Relaxed surfaces of Zn2PN3 (Cmc21)

Miller indices refer to the conventional cell with roughly a = 9.3 Å, b = 5.5 Å, c = 4.9 Å. A slab's termination, or an adsorbate's site, needn't be the most stable one. Unless it was free, the lattice is the bulk crystal's, which may come from another functional.

A (310) slab (24 N, 8 P and 16 Zn atoms), relaxed in r2SCAN+rVV10:
48
Lattice="4.921 0 0 0 9.3864 0 0 0 23.4303" pbc="T T F"
N 4.45 6.222 6.669
N 4.46 0.263 7.229
Zn 2.682 6.272 7.254
N 4.046 2.918 7.5
Zn 0.107 7.796 7.477
Zn 2.604 9.374 7.545
P 2.496 3.09 7.707
N 1.61 1.758 7.888
Zn 4.876 4.878 7.923
N 1.904 4.485 8.008
P 4.821 1.533 8.076
N 1.94 7.773 8.376
N 4.481 1.532 9.664
P 2.368 7.736 9.942
Zn 2.436 4.703 10.034
N 4.415 4.874 9.982
Zn 2.531 1.439 10.137
N 4.022 7.541 10.137
N 1.585 6.435 10.694
N 1.944 9.082 10.737
Zn 4.891 9.291 10.73
Zn 4.91 3.126 10.782
P 4.799 6.223 10.773
N 1.977 3.074 11.061
N 4.437 6.15 12.369
Zn 2.449 6.099 12.648
N 4.404 0.143 12.694
N 4.046 2.79 12.736
P 2.338 3.001 12.657
Zn 2.431 9.32 12.7
N 1.562 1.684 13.293
Zn 0.071 7.786 13.293
N 1.955 4.351 13.448
Zn 4.896 4.521 13.396
P 4.828 1.488 13.489
N 2.02 7.692 13.766
N 4.401 1.452 15.054
N 4.365 4.74 15.422
P 2.361 7.691 15.354
Zn 2.416 4.347 15.507
N 4.071 7.467 15.542
P 0.035 6.135 15.723
N 1.586 6.306 15.93
Zn 0.143 9.237 15.885
Zn 2.568 1.429 15.953
Zn 0.222 2.952 16.177
N 2 8.961 16.202
N 1.99 3.003 16.762

A (310) slab (36 N, 12 P and 24 Zn atoms), relaxed in r2SCAN+rVV10 with the first 24 atoms held:
72
Lattice="4.921 0 0 0 9.3864 0 0 0 28.818" pbc="T T F"
N 4.449 6.204 12.358
P 2.399 3.008 12.631
Zn 2.459 6.124 12.618
Zn 2.459 9.27 12.648
N 4.449 0.148 12.712
N 4.105 2.816 12.741
N 1.644 1.689 13.384
N 1.989 4.356 13.412
P 4.859 1.497 13.493
Zn 4.92 4.621 13.476
Zn 4.92 7.766 13.506
N 1.989 7.687 13.766
N 4.449 1.483 15.052
Zn 2.459 1.404 15.312
Zn 2.459 4.55 15.342
P 2.399 7.674 15.325
N 4.449 4.814 15.406
N 4.105 7.482 15.434
N 1.644 6.355 16.078
N 1.989 9.022 16.106
Zn 4.92 3.046 16.2
P 4.859 6.163 16.187
Zn 4.92 9.287 16.17
N 1.989 2.967 16.46
N 4.469 6.217 6.669
N 4.483 0.264 7.231
Zn 2.697 6.265 7.241
N 4.069 2.916 7.506
Zn 0.117 7.791 7.49
Zn 2.625 9.369 7.528
P 2.519 3.088 7.708
N 1.636 1.754 7.898
Zn 4.893 4.883 7.938
N 1.922 4.479 8.012
P 4.844 1.53 8.084
N 1.957 7.772 8.359
N 4.508 1.533 9.673
P 2.39 7.732 9.922
Zn 2.455 4.7 10.034
N 4.433 4.88 9.992
Zn 2.555 1.426 10.101
N 4.045 7.548 10.105
N 1.606 6.434 10.677
N 1.963 9.079 10.718
Zn 0.007 3.138 10.79
P 4.814 6.24 10.779
Zn 4.909 9.282 10.755
N 1.998 3.041 11.062
N 4.459 6.13 17.756
P 2.354 2.93 18.039
Zn 2.467 6.033 18.028
N 4.424 0.091 18.101
N 4.067 2.737 18.141
Zn 2.448 9.275 18.063
N 1.585 1.623 18.713
Zn 0.094 7.745 18.717
N 1.972 4.291 18.826
Zn 4.915 4.471 18.784
P 4.851 1.439 18.896
N 2.048 7.638 19.145
N 4.418 1.399 20.459
P 2.383 7.64 20.734
N 4.382 4.692 20.806
Zn 2.432 4.288 20.88
N 4.096 7.417 20.92
P 0.059 6.083 21.11
Zn 2.578 1.38 21.328
N 1.609 6.255 21.312
Zn 0.165 9.188 21.29
Zn 0.236 2.906 21.577
N 2.022 8.906 21.587
N 2.009 2.954 22.149
